Relaxed structures: I41md NbAs(103) on Immm LiC(101)

3 cells of NbAs(103) on 5 of LiC(101), with [3-1-1] along [1-3-1]; the film is strained by +0.3% and −4.9% in the plane and +2.4% along its normal. The learned potential PET-MAD placed the film on the substrate, for up to three pairs of terminations. DFT then relaxed up to 6 Å on each side of the interface, with the rest of the substrate held and the rest of the film rigid, and the same atoms of each slab alone.

The interface (30 As, 70 C, 70 Li and 30 Nb atoms), relaxed in r2SCAN+rVV10:
200
Lattice="1.7596 7.7014 0 -9.1502 3.8507 0 0 0 46.08" pbc="T T F"
Li -3.536 2.652 6.581
Li 0.476 2.652 6.581
Li -4.662 6.503 6.581
Li -0.65 6.503 6.581
Li -5.788 10.354 6.581
C -1.488 1.899 7.103
C -7.377 4.753 7.104
C -3.365 4.753 7.104
C 0.647 4.753 7.104
C -6.626 5.75 7.103
C -2.614 5.75 7.103
C -4.492 8.604 7.104
C -0.48 8.604 7.104
C -7.752 9.601 7.103
C -3.74 9.601 7.103
Li -0.165 0.128 7.816
Li -5.303 3.979 7.816
Li -1.291 3.979 7.816
Li -6.429 7.83 7.816
Li -2.417 7.83 7.816
Li -2.008 1.503 9.366
Li -7.147 5.354 9.366
Li -3.135 5.354 9.366
Li 0.877 5.354 9.366
Li -4.261 9.205 9.366
C 0.087 0.717 10.09
C -5.802 3.572 10.091
C -1.79 3.572 10.091
C -5.051 4.568 10.09
C -1.039 4.568 10.09
C -6.928 7.423 10.091
C -2.916 7.423 10.091
C 1.096 7.423 10.091
C -6.178 8.419 10.09
C -2.166 8.419 10.09
Li -3.701 2.777 10.8
Li 0.311 2.777 10.8
Li -4.828 6.628 10.8
Li -0.816 6.628 10.8
Li -5.954 10.478 10.8
Li -0.411 0.308 12.341
Li -5.549 4.159 12.341
Li -1.537 4.159 12.341
Li -6.675 8.009 12.341
Li -2.663 8.009 12.341
C -4.202 2.367 13.052
C -0.19 2.367 13.052
C -7.463 3.369 13.052
C -3.451 3.369 13.052
C 0.561 3.368 13.052
C -5.328 6.217 13.052
C -1.316 6.217 13.052
C -4.577 7.219 13.052
C -0.565 7.219 13.052
C -6.454 10.068 13.052
Li -2.104 1.577 13.763
Li -7.242 5.427 13.763
Li -3.23 5.427 13.763
Li 0.782 5.427 13.763
Li -4.356 9.278 13.763
Li -3.95 2.96 15.313
Li 0.062 2.96 15.313
Li -5.076 6.811 15.313
Li -1.064 6.811 15.313
Li -6.202 10.662 15.313
C -2.603 1.168 16.024
C -1.852 2.17 16.024
C -7.741 5.019 16.024
C -3.729 5.019 16.024
C 0.283 5.019 16.024
C -6.99 6.021 16.024
C -2.978 6.021 16.024
C 1.034 6.021 16.024
C -4.855 8.87 16.024
C -4.105 9.872 16.024
Li -0.505 0.378 16.735
Li -5.643 4.229 16.735
Li -1.631 4.229 16.735
Li -6.769 8.08 16.735
Li -2.757 8.08 16.735
Li -2.351 1.762 18.286
Li -7.489 5.613 18.286
Li -3.477 5.613 18.286
Li 0.534 5.613 18.286
Li -4.604 9.463 18.286
C -0.253 0.972 18.997
C -6.142 3.821 18.997
C -2.13 3.821 18.997
C -5.391 4.823 18.997
C -1.379 4.823 18.997
C -7.268 7.672 18.997
C -3.256 7.672 18.997
C 0.756 7.672 18.997
C -6.518 8.673 18.997
C -2.506 8.673 18.997
Li -4.044 3.031 19.708
Li -0.032 3.031 19.708
Li -5.17 6.881 19.708
Li -1.158 6.881 19.708
Li -6.296 10.732 19.708
Li -0.761 0.575 21.248
Li -3.026 8.271 21.247
Li -5.904 4.43 21.262
Li -1.887 4.413 21.261
Li -7.004 8.271 21.258
C -4.561 2.625 21.941
C -3.79 3.607 21.934
C -0.941 7.472 21.923
C -6.791 10.355 21.93
C -0.519 2.618 21.98
C 0.233 3.617 21.96
C -7.824 3.667 22.006
C -5.646 6.472 21.995
C -1.705 6.484 21.977
C -4.91 7.482 21.995
Li 0.426 5.705 22.598
Li -2.454 1.827 22.654
Li -3.607 5.63 22.7
Li -4.704 9.548 22.669
Li -7.536 5.734 22.755
Li -0.265 3.192 24.222
Li -4.287 3.293 24.168
Li -1.454 7.074 24.167
Li -6.555 10.991 24.197
Li -5.375 7.001 24.316
C -0.094 5.346 24.792
C 0.685 6.325 24.794
C -3.018 1.412 24.878
C -2.194 2.353 24.899
C -3.862 5.43 24.872
C -7.463 6.08 24.941
C -5.184 9.195 24.874
C -4.499 10.244 24.907
Li -1.971 4.442 25.541
Li -7.167 8.475 25.478
Li -6.002 4.456 25.929
Li 0.375 8.152 26.04
Li -3.128 8.898 25.955
C -3.942 5.405 26.126
C -7.287 6.318 26.164
As -1.633 6.521 27.723
As -4.769 7.762 27.839
As -7.845 9.094 27.903
Nb -7.072 6.746 28.336
As -2.099 1.972 28.404
As -5.148 3.134 28.384
As -8.238 4.428 28.431
Nb -3.912 5.411 28.359
Nb -0.931 4.253 28.658
Nb -2.622 8.491 29.13
Nb 0.419 7.267 29.197
Nb -5.685 9.802 29.171
As -5.657 5.785 30.337
As 0.459 3.181 30.46
As -2.65 4.5 30.482
Nb -4.925 3.416 31.029
Nb -7.945 4.689 31.047
Nb -1.862 2.132 31.057
As -1.282 7.518 31.127
As -4.308 8.799 31.109
As -7.354 10.08 31.131
Nb -0.502 5.162 31.789
Nb -3.57 6.454 31.803
Nb -6.588 7.723 31.804
As -0.503 1.13 33.054
As -3.553 2.414 33.054
As -6.603 3.697 33.054
Nb -1.054 7.758 33.724
Nb -4.104 9.042 33.724
Nb -7.154 10.325 33.724
As 0.853 4.144 33.759
As -2.197 5.428 33.759
As -5.247 6.711 33.759
Nb -1.444 3.085 34.437
Nb -4.495 4.369 34.437
Nb -7.545 5.652 34.437
As 0.306 6.77 35.726
As -2.744 8.054 35.726
As -5.794 9.337 35.726
As -0.127 1.991 36.368
As -3.177 3.275 36.368
As -6.227 4.558 36.368
Nb -2.009 5.652 36.353
Nb -5.059 6.936 36.353
Nb -8.109 8.22 36.353
Nb -0.685 8.615 37.316
Nb -3.735 9.899 37.316
Nb -6.785 11.182 37.316
As -0.681 4.571 38.315
As -3.732 5.854 38.315
As -6.781 7.138 38.315
Nb 0.112 2.257 38.839
Nb -2.938 3.54 38.839
Nb -5.988 4.824 38.839
Nb -1.54 6.744 39.221
Nb -4.59 8.027 39.221
Nb -7.64 9.311 39.221
As 0.733 7.88 39.565
As -2.317 9.164 39.565
As -5.367 10.447 39.565

The strained slab of I41md NbAs(103) alone (30 As and 30 Nb atoms), relaxed in r2SCAN+rVV10:
60
Lattice="1.7596 7.7014 0 -9.1502 3.8507 0 0 0 25.6" pbc="T T F"
As -1.768 6.46 6.831
As -4.818 7.744 6.83
As -7.868 9.028 6.831
As -2.112 1.955 7.477
As -5.162 3.239 7.477
As -8.212 4.522 7.477
Nb -0.937 4.23 7.745
Nb -3.987 5.513 7.745
Nb -7.037 6.797 7.745
Nb 0.386 7.254 8.201
Nb -2.664 8.537 8.201
Nb -5.714 9.821 8.201
As 0.394 3.184 9.627
As -2.656 4.468 9.627
As -5.706 5.751 9.627
Nb -1.905 2.107 10.155
Nb -4.955 3.39 10.155
Nb -8.005 4.674 10.155
As -1.305 7.514 10.181
As -4.355 8.797 10.181
As -7.405 10.081 10.181
Nb -0.535 5.173 10.91
Nb -3.586 6.457 10.91
Nb -6.636 7.74 10.91
As -0.544 1.117 12.154
As -3.594 2.401 12.154
As -6.644 3.685 12.154
Nb -1.096 7.745 12.823
Nb -4.146 9.029 12.823
Nb -7.196 10.313 12.823
As 0.811 4.132 12.858
As -2.239 5.415 12.858
As -5.289 6.699 12.858
Nb -1.486 3.073 13.536
Nb -4.536 4.356 13.536
Nb -7.586 5.64 13.536
As 0.265 6.758 14.825
As -2.785 8.041 14.825
As -5.835 9.325 14.825
As -0.169 1.979 15.468
As -3.219 3.262 15.468
As -6.269 4.546 15.468
Nb -2.051 5.64 15.452
Nb -5.101 6.923 15.452
Nb -8.151 8.207 15.452
Nb -0.727 8.603 16.416
Nb -3.777 9.886 16.416
Nb -6.827 11.17 16.416
As -0.723 4.559 17.415
As -3.773 5.842 17.415
As -6.823 7.126 17.415
Nb 0.07 2.244 17.939
Nb -2.98 3.528 17.939
Nb -6.03 4.811 17.939
Nb -1.582 6.731 18.32
Nb -4.632 8.015 18.32
Nb -7.682 9.298 18.32
As 0.691 7.868 18.664
As -2.359 9.151 18.664
As -5.409 10.435 18.664
